Relaxed structures from a DFT study of these cases:
- bis(ethylcyclopentadienyl)ruthenium adsorbed on a full inhibitor layer of trimethoxy(propyl)silane (bound by Si(nPr)(OMe)3 + H* → SiC5H13O2* + CH4O; 2.0 per nm²) on amorphous TiO2 with 4.1 OH per nm²
- the reaction O-H* + Ru(EtCp)2 → O-Ru(EtCp)* + EtCpH (Ru(EtCp)2 = bis(ethylcyclopentadienyl)ruthenium) at a full inhibitor layer of trimethoxy(propyl)silane (bound by Si(nPr)(OMe)3 + H* → SiC5H13O2* + CH4O; 2.0 per nm²) on amorphous TiO2 with 4.1 OH per nm²
- the reaction O-[C5H13O2Si]* + Ru(EtCp)2 → O-Ru(EtCp)* + [C5H13O2Si]EtCp (Ru(EtCp)2 = bis(ethylcyclopentadienyl)ruthenium) at a full inhibitor layer of trimethoxy(propyl)silane (bound by Si(nPr)(OMe)3 + H* → SiC5H13O2* + CH4O; 2.0 per nm²) on amorphous TiO2 with 4.1 OH per nm²
- bis(ethylcyclopentadienyl)ruthenium adsorbed on a full inhibitor layer of trimethoxy(propyl)silane (bound by Si(nPr)(OMe)3 + H* → SiC5H13O2* + CH4O; 2.0 per nm²), less one molecule per cell, on amorphous TiO2 with 4.1 OH per nm²
- the reaction O-H* + Ru(EtCp)2 → O-Ru(EtCp)* + EtCpH (Ru(EtCp)2 = bis(ethylcyclopentadienyl)ruthenium) at a full inhibitor layer of trimethoxy(propyl)silane (bound by Si(nPr)(OMe)3 + H* → SiC5H13O2* + CH4O; 2.0 per nm²), less one molecule per cell, on amorphous TiO2 with 4.1 OH per nm²

They can include metastable forms and reference structures, such as a clean host or a free molecule. Learned potentials proposed many of the starting structures, and made any amorphous part.

A slab (C24H48O79RuSi2Ti36), relaxed in r2SCAN+rVV10 with the first 47 atoms held:
190
Lattice="13 0 0 -6.5 11.2583 0 0 0 30" pbc="T T F"
O 7.145 3.862 6
O -3.152 5.491 6.403
O 4.19 3.112 6.476
O 3.922 0.177 6.751
Ti 8.773 4.061 6.781
O -2.293 8.465 6.923
O 9.6 2.466 7.042
Ti 5.65 3.967 7.07
Ti -2.344 6.75 7.475
Ti 3.905 1.723 7.724
O 5.365 5.664 7.66
Ti -2.189 10.043 7.885
O -0.652 6.258 7.987
Ti 9.406 1.253 8.396
O 8.118 4.448 8.43
O 4.618 8.38 8.356
O 4.009 11.092 8.418
O 5.609 2.754 8.466
O 7.615 0.843 8.588
O 2.293 1.978 8.579
O -0.467 9.516 8.633
O -3.709 9.711 8.83
Ti 5.281 6.845 9.042
O 4.681 0.531 9.054
O -3.212 6.684 9.059
O 7.301 7.459 9.077
O 1.489 4.777 9.332
O 6.505 10.214 9.357
Ti 4.756 9.804 9.48
Ti 6.247 1.338 9.596
Ti 8.244 5.801 9.605
Ti 0.101 5.889 9.558
Ti -5.105 9.102 9.731
O 9.809 2.031 9.945
O 3.756 6.204 9.909
Ti 1.299 1.832 10.098
Ti 0.307 9.35 10.187
O 2.165 9.78 10.227
O -0.526 1.768 10.281
O 6.402 5.481 10.282
O 0.693 7.411 10.531
Ti 2.87 4.807 10.566
O -1.097 5.112 10.661
O 4.293 3.589 10.766
O 5.373 8.192 10.752
O -0.17 11.157 10.923
O 1.778 0.325 10.963
O 6.791 2.584 11.061
Ti 10.987 1.411 11.195
O 8.899 5.036 11.155
O 1.806 3.082 11.342
O -1.355 8.969 11.339
O 4.395 10.714 11.274
Ti 5.81 4.259 11.44
O -4.424 8.711 11.411
Ti -2.452 4.936 11.829
Ti 2.665 10.124 11.957
O 10.697 3.044 12.147
O 1.966 5.516 12.107
O 8.787 0.711 12.16
Ti 1.514 7.306 12.306
Ti -2.881 8.558 12.284
O 4.7 5.6 12.365
Ti 5.084 7.519 12.376
O 3.137 8.135 12.364
O 0.947 9.342 12.431
O -2.437 6.761 12.504
Ti 2.154 0.081 12.728
Ti 7.466 1.844 12.659
Ti -0.746 10.402 12.68
O -2.716 10.543 12.74
O 6.819 6.994 12.985
O 11.93 1.185 13.082
Ti 1.878 3.403 13.204
O 6.343 3.904 13.319
O 6.246 0.792 13.442
O 5.471 8.962 13.537
O 2.172 1.647 13.584
O -5.572 10.326 13.589
O -2.179 4.751 13.776
Ti -1.445 2.991 13.872
H 0.175 5.978 13.917
O 0.475 6.899 13.852
O 0.272 3.663 13.962
O -3.757 8.193 14.029
Ti 7.32 8.346 14.04
Ti 5.427 10.825 13.965
O 8.397 2.602 14.113
O 3.536 10.543 14.074
O 3.264 4.014 14.222
Ti 4.783 4.957 14.188
O -1.002 9.408 14.192
Ti -2.921 6.438 14.395
O 4.344 6.684 14.652
H 7.128 0.328 14.942
Ti 7.489 4.146 15.039
O 8.548 5.577 15.015
O 1.585 8.767 15.332
H -3.158 10.11 15.278
O 10.796 2.457 15.4
Ti -0.265 8.274 15.408
O -1.677 6.901 15.506
O 12.456 0.007 15.618
O 7.889 0.306 15.552
O 5.88 4.683 15.686
O 6.793 7.931 15.712
Ti 2.743 10.022 15.696
H 3.224 0.544 15.821
Ti 9.075 1.855 15.776
H 1.675 2.169 15.905
Ti 5.039 7.544 16.115
C -3.364 10.757 16.129
O 4.169 9.077 16.378
O 8.162 3.167 16.528
O -4.659 10.453 16.648
H 0.957 6.616 16.718
Si 0.581 0.215 16.803
H -0.959 4.715 16.836
O 9.801 0.391 16.89
C 1.171 1.964 16.855
H 0.317 2.648 16.884
H 3.593 3.432 16.934
H -2.612 10.546 16.891
O -0.563 8.884 16.997
H 10.734 0.356 17.146
H 9.487 5.489 17.38
H -3.56 8.331 17.515
H 2.251 4.381 17.566
H 5.136 5.673 17.598
C 0.464 6.239 17.608
O 4.833 6.591 17.649
C -0.378 5.096 17.665
C 2.919 3.547 17.787
H 5.557 0.146 17.991
H 7.229 0.605 17.952
C 2.13 2.264 18.019
H 5.787 2.638 18.014
H 2.832 1.432 18.161
H 7.385 6.502 18.242
O 6.285 11.077 18.179
H 7.323 4.735 18.314
C 9.32 5.548 18.457
C -3.083 8.075 18.452
H 4.086 9.668 18.512
C 6.344 0.616 18.59
Ru -0.873 7.756 18.639
H 6.409 9.044 18.625
O 2.062 9.391 18.561
H 3.521 3.82 18.657
C 7.813 5.62 18.721
C 5.965 2.053 18.919
H 1.552 2.337 18.946
H 9.743 4.646 18.904
C 0.95 6.484 18.926
C -0.347 4.571 18.969
C -3.015 6.757 19.014
H 1.883 6.99 19.134
C 6.656 10.02 19.055
C 3.284 9.694 19.24
H -2.443 10.069 19.246
H -0.935 3.737 19.328
H -5.272 10.041 19.267
C -2.493 8.998 19.364
H 5.059 2.091 19.532
H 6.765 2.545 19.479
Si 0.697 9.276 19.517
H 3.249 10.695 19.689
C 0.427 5.415 19.761
H 7.599 5.678 19.791
C 0.126 11.038 19.837
H 3.487 8.954 20.02
H 6.102 10.144 19.987
C -2.287 6.857 20.217
H 7.433 0.263 20.406
C -1.947 8.232 20.447
H -0.741 11.045 20.511
H -2.037 6.031 20.866
H 2.449 3.988 20.994
O 1.186 8.674 20.999
H 2.841 5.708 21.053
C 0.714 5.284 21.212
H -1.459 8.621 21.328
C 2.188 4.937 21.464
H 0.07 4.518 21.653
H 0.495 6.24 21.7
H 2.37 10.09 21.972
C 1.512 9.431 22.146
H 2.383 4.858 22.535
H 0.671 10.049 22.479
H 1.771 8.738 22.949
